Relaxed structures: Au(001) on MoN(10−10) (δ-MoN structure)

The metal film is strained to fit the substrate, and the learned potential PET-MAD placed it. DFT then relaxed the substrate's upper half and the film's two nearest planes, with the rest of the film rigid.

The substrate's slab alone (64 Mo and 64 N atoms), relaxed in r2SCAN+rVV10:
128
Lattice="-11.4469 0 0 5.7234 -11.2597 0 0 0 27.9603" pbc="T T F"
N -7.148 -7.064 5.5
N -1.424 -7.064 5.5
N -7.148 -1.434 5.5
N -1.424 -1.434 5.5
N -1.422 -9.876 5.604
N 4.302 -9.876 5.604
N -4.287 -7.074 5.59
N 1.436 -7.074 5.59
N -7.145 -4.247 5.604
N -1.422 -4.247 5.604
N -10.011 -1.444 5.59
N -4.287 -1.444 5.59
Mo -2.812 -8.435 6.243
Mo 2.911 -8.435 6.243
Mo -8.539 -5.682 6.24
Mo -5.752 -5.687 6.238
Mo -2.816 -5.682 6.24
Mo -0.028 -5.687 6.238
Mo -8.536 -2.805 6.243
Mo -2.812 -2.805 6.243
Mo -8.539 -0.052 6.24
Mo -5.752 -0.058 6.238
Mo -2.816 -0.052 6.24
Mo -0.028 -0.058 6.238
Mo -5.762 -8.437 6.262
Mo -0.039 -8.437 6.262
Mo -5.762 -2.807 6.262
Mo -0.039 -2.807 6.262
N -4.288 -9.869 6.772
N 1.435 -9.869 6.772
N -4.288 -4.239 6.772
N 1.435 -4.239 6.772
N -2.849 -7.098 7.829
N 2.875 -7.098 7.829
N -5.728 -7.012 7.83
N -0.004 -7.012 7.83
N -8.572 -1.468 7.829
N -2.849 -1.468 7.829
N -5.728 -1.382 7.83
N -0.004 -1.382 7.83
Mo -4.236 -11.251 8.526
Mo 1.488 -11.251 8.526
Mo -4.334 -8.477 8.55
Mo 1.39 -8.477 8.55
Mo -4.236 -5.621 8.526
Mo 1.488 -5.621 8.526
Mo -4.334 -2.847 8.55
Mo 1.39 -2.847 8.55
Mo -1.493 -11.239 8.553
Mo 4.231 -11.239 8.553
Mo -7.099 -8.467 8.59
Mo -1.375 -8.467 8.59
Mo -7.216 -5.609 8.553
Mo -1.493 -5.609 8.553
Mo -7.099 -2.837 8.59
Mo -1.375 -2.837 8.59
N -5.723 -9.984 9.42
N 0 -9.984 9.42
N -2.862 -9.806 9.421
N 2.862 -9.806 9.421
N -5.723 -4.354 9.42
N 0 -4.354 9.42
N -8.585 -4.176 9.421
N -2.862 -4.176 9.421
N 1.436 -7.052 10.238
N -4.291 -7.049 10.223
N -10.011 -1.426 10.24
N -4.288 -1.42 10.238
N -7.149 -7.04 10.262
N -1.432 -7.036 10.27
N -7.158 -1.405 10.27
N -1.435 -1.411 10.272
Mo -5.724 -8.461 11.053
Mo -2.87 -8.429 11.137
Mo 0.002 -8.44 11.122
Mo 2.87 -8.431 11.144
Mo -5.71 -5.697 11.109
Mo -2.882 -5.673 11.148
Mo 0.013 -5.683 11.144
Mo -8.587 -2.808 11.125
Mo -5.721 -2.821 11.146
Mo -2.863 -2.809 11.125
Mo 0.004 -2.81 11.135
Mo -5.713 -0.057 11.149
Mo -8.591 -0.033 11.13
Mo -2.875 -0.035 11.13
Mo 2.871 -5.673 11.151
Mo 0.01 -0.051 11.164
N -1.433 -9.871 11.814
N 1.433 -9.864 11.818
N 4.301 -9.854 11.833
N -4.301 -9.842 11.833
N -7.144 -4.265 11.836
N -4.301 -4.26 11.839
N -1.435 -4.244 11.817
N 1.439 -4.238 11.82
N -2.856 -7.041 12.918
N 2.857 -7.042 12.916
N -8.582 -1.405 12.925
N -2.863 -1.408 12.929
N 0.004 -7.073 12.967
N -5.718 -1.447 12.992
N 0.005 -1.439 12.989
Mo -4.29 -11.177 13.394
Mo -1.422 -11.197 13.386
Mo 1.43 -11.197 13.389
Mo 4.292 -11.182 13.391
Mo 1.468 -8.55 13.401
Mo -7.103 -8.478 13.434
Mo -4.34 -8.473 13.436
Mo -1.46 -8.548 13.391
Mo -7.09 -5.622 13.445
Mo -4.354 -5.632 13.443
Mo -1.407 -5.557 13.4
Mo 1.415 -5.56 13.401
Mo -9.959 -2.913 13.4
Mo -7.197 -2.93 13.397
Mo -4.238 -2.937 13.405
Mo -1.475 -2.913 13.389
N -5.727 -7.061 14.09
N -5.721 -9.927 14.19
N 0 -9.87 14.164
N -2.892 -9.808 14.151
N 2.896 -9.812 14.156
N -8.561 -4.295 14.169
N -2.883 -4.299 14.166
N -5.721 -4.179 14.182
N 0.002 -4.225 14.17

The substrate's slab alone (64 Mo and 64 N atoms), relaxed in r2SCAN+rVV10:
128
Lattice="-11.4469 0 0 5.7234 -11.2597 0 0 0 27.9603" pbc="T T F"
N -7.148 -7.064 5.5
N -1.424 -7.064 5.5
N -7.148 -1.434 5.5
N -1.424 -1.434 5.5
N -1.422 -9.876 5.604
N 4.302 -9.876 5.604
N -4.287 -7.074 5.59
N 1.436 -7.074 5.59
N -7.145 -4.247 5.604
N -1.422 -4.247 5.604
N -10.011 -1.444 5.59
N -4.287 -1.444 5.59
Mo -2.812 -8.435 6.243
Mo 2.911 -8.435 6.243
Mo -8.539 -5.682 6.24
Mo -5.752 -5.687 6.238
Mo -2.816 -5.682 6.24
Mo -0.028 -5.687 6.238
Mo -8.536 -2.805 6.243
Mo -2.812 -2.805 6.243
Mo -8.539 -0.052 6.24
Mo -5.752 -0.058 6.238
Mo -2.816 -0.052 6.24
Mo -0.028 -0.058 6.238
Mo -5.762 -8.437 6.262
Mo -0.039 -8.437 6.262
Mo -5.762 -2.807 6.262
Mo -0.039 -2.807 6.262
N -4.288 -9.869 6.772
N 1.435 -9.869 6.772
N -4.288 -4.239 6.772
N 1.435 -4.239 6.772
N -2.849 -7.098 7.829
N 2.875 -7.098 7.829
N -5.728 -7.012 7.83
N -0.004 -7.012 7.83
N -8.572 -1.468 7.829
N -2.849 -1.468 7.829
N -5.728 -1.382 7.83
N -0.004 -1.382 7.83
Mo -4.236 -11.251 8.526
Mo 1.488 -11.251 8.526
Mo -4.334 -8.477 8.55
Mo 1.39 -8.477 8.55
Mo -4.236 -5.621 8.526
Mo 1.488 -5.621 8.526
Mo -4.334 -2.847 8.55
Mo 1.39 -2.847 8.55
Mo -1.493 -11.239 8.553
Mo 4.231 -11.239 8.553
Mo -7.099 -8.467 8.59
Mo -1.375 -8.467 8.59
Mo -7.216 -5.609 8.553
Mo -1.493 -5.609 8.553
Mo -7.099 -2.837 8.59
Mo -1.375 -2.837 8.59
N -5.723 -9.984 9.42
N 0 -9.984 9.42
N -2.862 -9.806 9.421
N 2.862 -9.806 9.421
N -5.723 -4.354 9.42
N 0 -4.354 9.42
N -8.585 -4.176 9.421
N -2.862 -4.176 9.421
N -4.284 -7.028 10.233
N 1.44 -7.028 10.233
N -10.007 -1.399 10.233
N -4.284 -1.399 10.233
N -7.153 -7.023 10.267
N -1.429 -7.023 10.267
N -7.153 -1.393 10.267
N -1.429 -1.393 10.267
Mo -5.704 -8.457 11.071
Mo 0.019 -8.457 11.071
Mo -2.869 -8.427 11.131
Mo 2.854 -8.427 11.131
Mo -5.711 -5.687 11.133
Mo 0.013 -5.687 11.133
Mo -8.592 -2.797 11.131
Mo -5.704 -2.827 11.071
Mo -2.869 -2.797 11.131
Mo 0.019 -2.827 11.071
Mo -5.711 -0.057 11.133
Mo 0.013 -0.057 11.133
Mo -2.869 -5.658 11.154
Mo 2.855 -5.658 11.154
Mo -8.592 -0.028 11.154
Mo -2.869 -0.028 11.154
N -4.298 -9.854 11.845
N -1.42 -9.855 11.838
N 1.426 -9.854 11.845
N 4.303 -9.855 11.838
N -7.143 -4.225 11.838
N -4.298 -4.224 11.845
N -1.42 -4.225 11.838
N 1.426 -4.224 11.845
N -2.859 -7.023 12.909
N 2.864 -7.023 12.909
N -8.583 -1.394 12.909
N -2.859 -1.394 12.909
Mo -4.334 -11.216 13.438
Mo -1.386 -11.211 13.435
Mo 1.389 -11.216 13.438
Mo 4.338 -11.211 13.435
Mo -7.113 -8.467 13.409
Mo -4.33 -8.463 13.422
Mo -1.39 -8.467 13.409
Mo 1.394 -8.463 13.422
Mo -7.109 -5.581 13.435
Mo -4.334 -5.586 13.438
Mo -1.386 -5.581 13.435
Mo 1.389 -5.586 13.438
Mo -7.113 -2.837 13.409
Mo -4.33 -2.833 13.422
Mo -1.39 -2.837 13.409
Mo 1.393 -2.833 13.422
N -2.857 -9.81 14.082
N 2.866 -9.81 14.082
N -5.723 -7.03 14.061
N 0.001 -7.03 14.061
N -8.581 -4.181 14.082
N -2.857 -4.181 14.082
N -5.723 -1.4 14.061
N 0.001 -1.4 14.061
N -5.723 -9.841 14.176
N 0.001 -9.841 14.176
N -5.723 -4.211 14.176
N 0.001 -4.211 14.176

The strained film alone (60 Au atoms), relaxed in r2SCAN+rVV10:
60
Lattice="-11.4469 0 0 5.7234 -11.2597 0 0 0 27.9603" pbc="T T F"
Au 3.454 -10.92 16.513
Au -5.322 -10.17 16.513
Au -2.652 -9.419 16.513
Au 0.019 -8.668 16.513
Au 2.69 -7.918 16.513
Au -6.086 -7.167 16.513
Au -3.415 -6.416 16.513
Au -0.744 -5.666 16.513
Au 1.927 -4.915 16.513
Au -6.849 -4.164 16.513
Au -4.178 -3.414 16.513
Au -1.507 -2.663 16.513
Au -10.283 -1.913 16.513
Au -7.612 -1.162 16.513
Au -4.941 -0.411 16.513
Au -0.933 -10.544 18.501
Au 1.738 -9.793 18.501
Au 4.409 -9.042 18.501
Au -4.367 -8.292 18.501
Au -1.696 -7.541 18.501
Au 0.975 -6.79 18.501
Au -7.801 -6.04 18.501
Au -5.13 -5.289 18.501
Au -2.459 -4.538 18.501
Au 0.212 -3.788 18.501
Au -8.564 -3.037 18.501
Au -5.893 -2.287 18.501
Au -3.222 -1.536 18.501
Au -0.552 -0.785 18.501
Au -9.328 -0.035 18.501
Au 3.459 -10.915 20.508
Au -5.317 -10.165 20.508
Au -2.646 -9.414 20.508
Au 0.025 -8.663 20.508
Au 2.696 -7.913 20.508
Au -6.08 -7.162 20.508
Au -3.409 -6.411 20.508
Au -0.738 -5.661 20.508
Au 1.933 -4.91 20.508
Au -6.843 -4.159 20.508
Au -4.172 -3.409 20.508
Au -1.501 -2.658 20.508
Au -10.277 -1.907 20.508
Au -7.606 -1.157 20.508
Au -4.935 -0.406 20.508
Au -0.929 -10.54 22.558
Au 1.742 -9.789 22.558
Au 4.413 -9.039 22.558
Au -4.363 -8.288 22.558
Au -1.692 -7.537 22.558
Au 0.979 -6.787 22.558
Au -7.797 -6.036 22.558
Au -5.126 -5.285 22.558
Au -2.455 -4.535 22.558
Au 0.216 -3.784 22.558
Au -8.56 -3.033 22.558
Au -5.889 -2.283 22.558
Au -3.218 -1.532 22.558
Au -0.547 -0.782 22.558
Au -9.323 -0.031 22.558
